Relaxed structures: Fm-3m ScAs(100) on Im-3m W(110)

5 cells of ScAs(100) on 10 of W(110), with [001] along [1-13]; the film is strained by −1.2% and −4.5% in the plane and +1.3% along its normal. The learned potential PET-MAD placed the film on the substrate, for up to three pairs of terminations. DFT then relaxed up to 6 Å on each side of the interface, with the rest of the substrate held and the rest of the film rigid, and the same atoms of each slab alone.

The interface (25 As, 25 Sc and 60 W atoms), relaxed in r2SCAN+rVV10:
110
Lattice="0.9119 5.1584 0 -13.6782 0 0 0 0 38.4" pbc="T T F"
W -12.765 1.292 6.896
W -10.03 1.292 6.896
W -7.294 1.292 6.896
W -4.559 1.292 6.896
W -1.823 1.292 6.896
W -10.942 3.872 6.896
W -8.206 3.872 6.896
W -5.47 3.872 6.896
W -2.735 3.872 6.896
W 0.001 3.872 6.896
W -10.941 0.001 9.047
W -8.206 0.001 9.047
W -5.47 0.001 9.047
W -2.734 0.001 9.047
W 0.001 0.001 9.047
W -11.853 2.58 9.047
W -9.118 2.58 9.047
W -6.382 2.58 9.047
W -3.646 2.58 9.047
W -0.911 2.58 9.047
W -12.766 1.29 11.275
W -10.031 1.29 11.275
W -7.295 1.29 11.275
W -4.559 1.29 11.275
W -1.824 1.29 11.275
W -10.943 3.869 11.275
W -8.207 3.869 11.275
W -5.471 3.869 11.275
W -2.736 3.869 11.275
W 0 3.869 11.275
W -10.943 0 13.509
W -8.204 0.004 13.504
W -5.469 0.004 13.51
W -11.854 2.579 13.509
W -9.12 2.58 13.509
W -6.38 2.586 13.508
W -3.647 2.579 13.516
W -0.915 2.572 13.508
W -1.826 5.155 13.51
W 0.908 5.154 13.504
W -12.766 1.271 15.742
W -10.031 1.297 15.741
W -7.282 1.316 15.73
W -1.839 1.272 15.744
W -0.012 3.844 15.731
W -10.943 3.862 15.742
W -8.208 3.888 15.739
W -5.455 3.887 15.743
W -4.549 1.313 15.755
W -2.746 3.845 15.755
W -5.465 0.004 17.919
W -8.176 0.101 17.888
W -11.854 2.505 17.912
W -9.118 2.654 17.91
W 0.88 5.057 17.892
W -1.833 5.155 17.915
W -0.926 2.526 17.998
W -6.368 2.632 17.991
W -10.942 0 18.078
W -3.647 2.581 18.063
As -7.862 1.69 20.029
As 0.582 3.469 20.037
As -2.436 1.212 20.195
As -4.835 3.952 20.208
As -10.932 0 20.631
Sc -13.41 0.885 20.564
Sc -5.111 1.377 20.566
Sc -10.479 2.58 20.577
Sc -2.165 3.786 20.567
Sc -7.539 4.273 20.561
As 0.098 0.589 23.221
Sc -2.536 1.077 23.221
As -5.206 1.512 23.219
As -2.067 3.651 23.22
Sc -4.738 4.086 23.218
As -7.372 4.573 23.22
Sc -10.931 0.002 23.267
Sc -7.842 1.991 23.302
As -10.476 2.581 23.26
Sc -13.11 3.171 23.3
As -10.932 0.002 25.983
Sc -13.576 0.518 25.983
As -2.543 1.034 25.983
Sc -5.187 1.549 25.983
As -7.832 2.065 25.983
Sc -10.476 2.581 25.983
As -13.12 3.097 25.983
Sc -2.087 3.613 25.983
As -4.731 4.129 25.983
Sc -7.376 4.644 25.983
Sc -10.929 0.004 28.749
As -13.576 0.519 28.727
Sc -2.54 1.035 28.749
As -5.187 1.551 28.727
Sc -7.829 2.067 28.749
As -10.476 2.582 28.727
Sc -13.118 3.099 28.749
As -2.087 3.614 28.727
Sc -4.728 4.13 28.749
As -7.376 4.646 28.727
Sc -13.576 0.523 31.392
Sc -5.187 1.554 31.392
Sc -10.476 2.586 31.392
Sc -2.087 3.618 31.392
Sc -7.375 4.649 31.392
As -10.93 0.005 31.599
As -2.54 1.037 31.599
As -7.829 2.068 31.599
As -13.118 3.1 31.599
As -4.729 4.132 31.599

The strained slab of Fm-3m ScAs(100) alone (25 As and 25 Sc atoms), relaxed in r2SCAN+rVV10:
50
Lattice="0.9119 5.1584 0 -13.6782 0 0 0 0 25.6" pbc="T T F"
As -10.929 0.007 7.187
As -2.54 1.038 7.187
As -7.829 2.07 7.186
As -13.117 3.102 7.186
As -4.728 4.134 7.187
Sc -13.577 0.524 7.391
Sc -5.187 1.558 7.392
Sc -10.475 2.588 7.391
Sc -2.085 3.618 7.392
Sc -7.373 4.652 7.391
Sc -10.931 0.005 10.025
Sc -2.541 1.036 10.032
Sc -7.83 2.068 10.032
Sc -13.119 3.1 10.032
Sc -4.73 4.132 10.032
As -13.575 0.521 10.056
As -5.186 1.553 10.056
As -10.475 2.584 10.055
As -2.086 3.616 10.056
As -7.374 4.648 10.056
As -10.93 0.004 12.798
Sc -13.574 0.52 12.798
As -2.54 1.036 12.798
Sc -5.185 1.552 12.798
As -7.829 2.068 12.798
Sc -10.474 2.584 12.798
As -13.118 3.099 12.798
Sc -2.084 3.615 12.798
As -4.729 4.131 12.798
Sc -7.373 4.647 12.798
As -13.574 0.521 15.543
As -5.185 1.553 15.543
As -10.474 2.585 15.543
As -2.084 3.616 15.543
As -7.373 4.648 15.543
Sc -10.927 0.006 15.565
Sc -2.538 1.038 15.565
Sc -7.827 2.07 15.565
Sc -13.116 3.101 15.565
Sc -4.726 4.133 15.565
Sc -13.574 0.525 18.207
Sc -5.185 1.557 18.207
Sc -10.474 2.588 18.207
Sc -2.084 3.62 18.207
Sc -7.373 4.652 18.207
As -10.928 0.007 18.414
As -2.538 1.039 18.414
As -7.827 2.071 18.414
As -13.116 3.102 18.414
As -4.727 4.134 18.414
